Relaxed point defects in PtAg (R-3m)

Each is one defect in a periodic cell, named by the atoms that it adds and removes. Nearby atoms may have rearranged, and its site needn't be the most stable one. Unless it was free, the lattice is the bulk crystal's, which may come from another functional.

One Pt vacancy (Ag25Pt24), relaxed in r2SCAN:
49
Lattice="-6.9787 -4.0291 4.7469 0 8.0583 4.7469 -6.9787 4.0291 -4.7469" pbc="T T T"
Ag -7.019 4.006 -4.708
Ag -5.637 3.224 -2.376
Ag -7.005 5.594 -2.376
Pt -11.135 0.003 -0.002
Pt -8.364 0.011 -0.008
Pt -9.749 2.43 -0.011
Pt -7.001 2.434 -0.014
Pt -4.194 2.411 0
Pt -1.42 2.437 -0.002
Pt -11.151 4.839 -0.008
Pt -8.371 4.807 -0.014
Pt -5.6 4.825 -0.009
Pt -2.806 4.842 -0.006
Pt -6.988 7.25 0
Pt -4.189 7.237 -0.006
Pt -5.578 9.639 -0.002
Ag -9.782 -0.807 2.369
Ag -6.966 -0.815 2.38
Ag -4.114 -0.81 2.368
Ag -2.742 1.528 2.355
Ag -11.183 1.602 2.357
Ag -8.373 1.609 2.372
Ag -5.566 1.599 2.369
Ag -12.569 4.02 2.369
Ag -9.772 4.032 2.372
Ag -6.978 4.029 2.375
Ag -4.185 4.01 2.371
Ag -1.402 4.003 2.366
Ag -2.799 6.443 2.369
Ag -11.167 6.462 2.38
Ag -8.378 6.467 2.369
Ag -5.599 6.458 2.371
Ag -9.737 8.929 2.368
Ag -7.026 8.949 2.355
Ag -4.213 8.871 2.366
Pt -5.565 -1.587 4.745
Pt -6.981 0.8 4.743
Pt -2.803 3.201 4.741
Pt -9.776 5.642 4.743
Pt -4.191 5.638 4.743
Pt -1.434 5.609 4.729
Pt -2.838 8.041 4.729
Pt -5.608 8.06 4.741
Pt -8.374 3.224 4.751
Pt -5.591 3.221 4.755
Pt -6.985 5.635 4.755
Ag -6.983 2.409 7.132
Ag -8.384 4.836 7.132
Ag -5.568 4.844 7.137
